Relaxed crystal structures

SrLaMgTaO6 (P21), relaxed in r2SCAN:
{"group": "P2_1", "cell": {"a": 5.629, "b": 5.65, "c": 7.987, "beta": 90.03}, "sites": [["La", "2a", 0.7466, 0.04, -0.0003], ["Sr", "2a", 0.7575, 0.9843, 0.5009], ["Mg", "2a", 0.7507, 0.5102, 0.7494], ["Ta", "2a", 0.2471, 0.0091, 0.7446], ["O", "2a", 0.826, 0.4917, 0.0049], ["O", "2a", 0.6853, 0.5216, 0.4932], ["O", "2a", 0.464, 0.2824, 0.7973], ["O", "2a", 0.0428, 0.7288, 0.7218], ["O", "2a", 0.9733, 0.2197, 0.7236], ["O", "2a", 0.5249, 0.7958, 0.7961]]}

SrLaMgSbO6 (P21), relaxed in r2SCAN:
{"group": "P2_1", "cell": {"a": 5.636, "b": 5.637, "c": 7.977, "beta": 90.02}, "sites": [["La", "2a", 0.7491, 0.04, 0.0001], ["Sr", "2a", 0.7591, 0.9914, 0.5006], ["Mg", "2a", 0.7504, 0.5146, 0.7454], ["Sb", "2a", 0.2498, 0.0139, 0.7482], ["O", "2a", 0.8183, 0.5013, 0.0045], ["O", "2a", 0.6857, 0.5259, 0.4924], ["O", "2a", 0.4672, 0.285, 0.7959], ["O", "2a", 0.0401, 0.7357, 0.7256], ["O", "2a", 0.9751, 0.2274, 0.7269], ["O", "2a", 0.5218, 0.7971, 0.7953]]}

Sr2CaWO6 (P21/c), relaxed in r2SCAN:
{"group": "P2_1/n", "cell": {"a": 5.76, "b": 5.876, "c": 8.191, "beta": 90.16}, "sites": [["Sr", "4e", 0.9906, 0.0426, 0.2486], ["Ca", "2c", 0, 0.5, 0], ["W", "2b", 0.5, 0, 0], ["O", "4e", 0.0825, 0.4729, 0.2733], ["O", "4e", 0.6833, 0.2675, 0.0476], ["O", "4e", 0.2316, 0.1874, 0.9601]]}

Sr2CdWO6 (P21/c), relaxed in r2SCAN:
{"group": "P2_1/n", "cell": {"a": 5.735, "b": 5.854, "c": 8.138, "beta": 90.04}, "sites": [["Sr", "4e", 0.9909, 0.0436, 0.2486], ["Cd", "2c", 0, 0.5, 0], ["W", "2b", 0.5, 0, 0], ["O", "4e", 0.0817, 0.4733, 0.2718], ["O", "4e", 0.6828, 0.2685, 0.047], ["O", "4e", 0.2299, 0.187, 0.9609]]}

SrLaZnTaO6 (P21), relaxed in r2SCAN:
{"group": "P2_1", "cell": {"a": 5.641, "b": 5.682, "c": 8.008, "beta": 90.01}, "sites": [["La", "2a", 0.7449, 0.045, -0.0008], ["Sr", "2a", 0.7574, 0.9782, 0.5009], ["Zn", "2a", 0.7508, 0.5106, 0.7479], ["Ta", "2a", 0.2464, 0.0083, 0.7447], ["O", "2a", 0.8303, 0.4874, 0.0064], ["O", "2a", 0.6818, 0.5233, 0.4917], ["O", "2a", 0.4576, 0.2826, 0.7996], ["O", "2a", 0.0494, 0.7249, 0.7193], ["O", "2a", 0.9697, 0.2122, 0.7218], ["O", "2a", 0.5264, 0.8001, 0.7978]]}

SrLaZnTaO6 (P21), relaxed in HSEsol:
{"group": "P2_1", "cell": {"a": 5.587, "b": 5.64, "c": 7.934, "beta": 89.99}, "sites": [["La", "2a", 0.7442, 0.045, -0.0008], ["Sr", "2a", 0.7582, 0.9737, 0.5009], ["Zn", "2a", 0.7509, 0.5079, 0.7479], ["Ta", "2a", 0.2468, 0.0055, 0.745], ["O", "2a", 0.8314, 0.4832, 0.0064], ["O", "2a", 0.6805, 0.522, 0.4919], ["O", "2a", 0.4572, 0.2798, 0.8009], ["O", "2a", 0.051, 0.7206, 0.7189], ["O", "2a", 0.968, 0.2076, 0.7219], ["O", "2a", 0.5268, 0.7976, 0.7991]]}

SrYMgTaO6 (P21), relaxed in r2SCAN:
{"group": "P2_1", "cell": {"a": 5.469, "b": 5.647, "c": 7.914, "beta": 89.91}, "sites": [["Y", "2a", 0.7399, 0.07, -0.002], ["Sr", "2a", 0.7592, 0.9687, 0.4995], ["Mg", "2a", 0.7532, 0.5106, 0.755], ["Ta", "2a", 0.2418, 0.0072, 0.7524], ["O", "2a", 0.8578, 0.4672, 0.0027], ["O", "2a", 0.6868, 0.5235, 0.4901], ["O", "2a", 0.4449, 0.2939, 0.8151], ["O", "2a", 0.0635, 0.7086, 0.7231], ["O", "2a", 0.9486, 0.197, 0.7267], ["O", "2a", 0.5399, 0.8105, 0.8138]]}

Sr2CaMoO6 (P21/c), relaxed in r2SCAN:
{"group": "P2_1/n", "cell": {"a": 5.749, "b": 5.87, "c": 8.176, "beta": 90.2}, "sites": [["Sr", "4e", 0.9903, 0.044, 0.2487], ["Ca", "2c", 0, 0.5, 0], ["Mo", "2b", 0.5, 0, 0], ["O", "4e", 0.0823, 0.4732, 0.2733], ["O", "4e", 0.6831, 0.2678, 0.0475], ["O", "4e", 0.2314, 0.187, 0.9599]]}

SrYMgTaO6 (Pc), relaxed in r2SCAN:
{"group": "Pn", "cell": {"a": 5.497, "b": 5.68, "c": 7.827, "beta": 89.75}, "sites": [["Y", "2a", 0.985, 0.8146, 0.25], ["Sr", "2a", 0.011, 0.7169, 0.7534], ["Mg", "2a", 0.0025, 0.256, 0.0035], ["Ta", "2a", 0.5035, 0.7434, 0.0049], ["O", "2a", 0.0738, 0.2122, 0.2608], ["O", "2a", 0.8856, 0.2754, 0.748], ["O", "2a", 0.7213, 0.0174, 0.0535], ["O", "2a", 0.325, 0.449, 0.9479], ["O", "2a", 0.2303, 0.9647, 0.9653], ["O", "2a", 0.8037, 0.5607, 0.0598]]}

SrYMgTaO6 (P-1), relaxed in r2SCAN:
{"group": "P-1", "cell": {"a": 5.51, "b": 5.668, "c": 7.824, "alpha": 90.21, "beta": 89.88, "gamma": 90.34}, "sites": [["Y", "2i", 0.9848, 0.0559, 0.2496], ["Sr", "2i", 0.5092, 0.5445, 0.2515], ["Mg", "1c", 0, 0.5, 0], ["Mg", "1f", 0.5, 0, 0.5], ["Ta", "1d", 0.5, 0, 0], ["Ta", "1g", 0, 0.5, 0.5], ["O", "2i", 0.0781, 0.4514, 0.2554], ["O", "2i", 0.3893, 0.989, 0.2431], ["O", "2i", 0.7089, 0.2761, 0.0493], ["O", "2i", 0.8142, 0.7965, 0.4459], ["O", "2i", 0.2064, 0.1919, 0.9451], ["O", "2i", 0.2825, 0.7079, 0.5409]]}
